Relaxed structures: BaSrZnP2

In BaSrZnP2, every P atom was replaced by As or Sb. Each began in the structure of BaSrZnP2, and the atoms and the lattice relaxed within its symmetry.

BaSrZnAs2 (Cmc21), relaxed in HSE06:
{"group": "Cmc2_1", "cell": {"a": 4.429, "b": 17.158, "c": 7.63}, "sites": [["As", "4a", 0, 0.1598, 0.4029], ["As", "4a", 0, 0.4417, 0.4673], ["Ba", "4a", 0, 0.2055, 0.9949], ["Sr", "4a", 0, 0.0296, 0.6737], ["Zn", "4a", 0, 0.4111, 0.826]]}

BaSrZnSb2 (Cmc21), relaxed in PBEsol:
{"group": "Cmc2_1", "cell": {"a": 4.687, "b": 17.928, "c": 7.769}, "sites": [["Ba", "4a", 0, 0.2069, 0.9824], ["Sb", "4a", 0, 0.1589, 0.4105], ["Sb", "4a", 0, 0.4375, 0.4642], ["Sr", "4a", 0, 0.0228, 0.6789], ["Zn", "4a", 0, 0.4136, 0.8287]]}

BaSrZnSb2 (Cmc21), relaxed in HSE06:
{"group": "Cmc2_1", "cell": {"a": 4.737, "b": 18.215, "c": 7.911}, "sites": [["Ba", "4a", 0, 0.2058, 0.9847], ["Sb", "4a", 0, 0.1589, 0.4101], ["Sb", "4a", 0, 0.4385, 0.4644], ["Sr", "4a", 0, 0.0235, 0.678], ["Zn", "4a", 0, 0.4127, 0.8275]]}

BaSrZnAs2 (Cmc21), held on the lattice of BaSrZnP2, relaxed in r2SCAN:
{"group": "Cmc2_1", "cell": {"a": 4.295, "b": 16.721, "c": 7.503}, "sites": [["As", "4a", 0, 0.1604, 0.402], ["As", "4a", 0, 0.4416, 0.4678], ["Ba", "4a", 0, 0.2061, 0.9934], ["Sr", "4a", 0, 0.0316, 0.6758], ["Zn", "4a", 0, 0.4113, 0.8256]]}

BaSrZnAs2 (Cmc21), held on the lattice of BaSrZnP2, relaxed in PBEsol:
{"group": "Cmc2_1", "cell": {"a": 4.244, "b": 16.478, "c": 7.394}, "sites": [["As", "4a", 0, 0.1615, 0.4023], ["As", "4a", 0, 0.4411, 0.4681], ["Ba", "4a", 0, 0.2064, 0.9936], ["Sr", "4a", 0, 0.0323, 0.676], ["Zn", "4a", 0, 0.4111, 0.8247]]}

BaSrZnAs2 (Cmc21), held on the lattice of BaSrZnP2, relaxed in HSE06:
{"group": "Cmc2_1", "cell": {"a": 4.298, "b": 16.71, "c": 7.504}, "sites": [["As", "4a", 0, 0.1612, 0.4026], ["As", "4a", 0, 0.4414, 0.4674], ["Ba", "4a", 0, 0.2058, 0.9945], ["Sr", "4a", 0, 0.0318, 0.6749], ["Zn", "4a", 0, 0.4109, 0.8253]]}
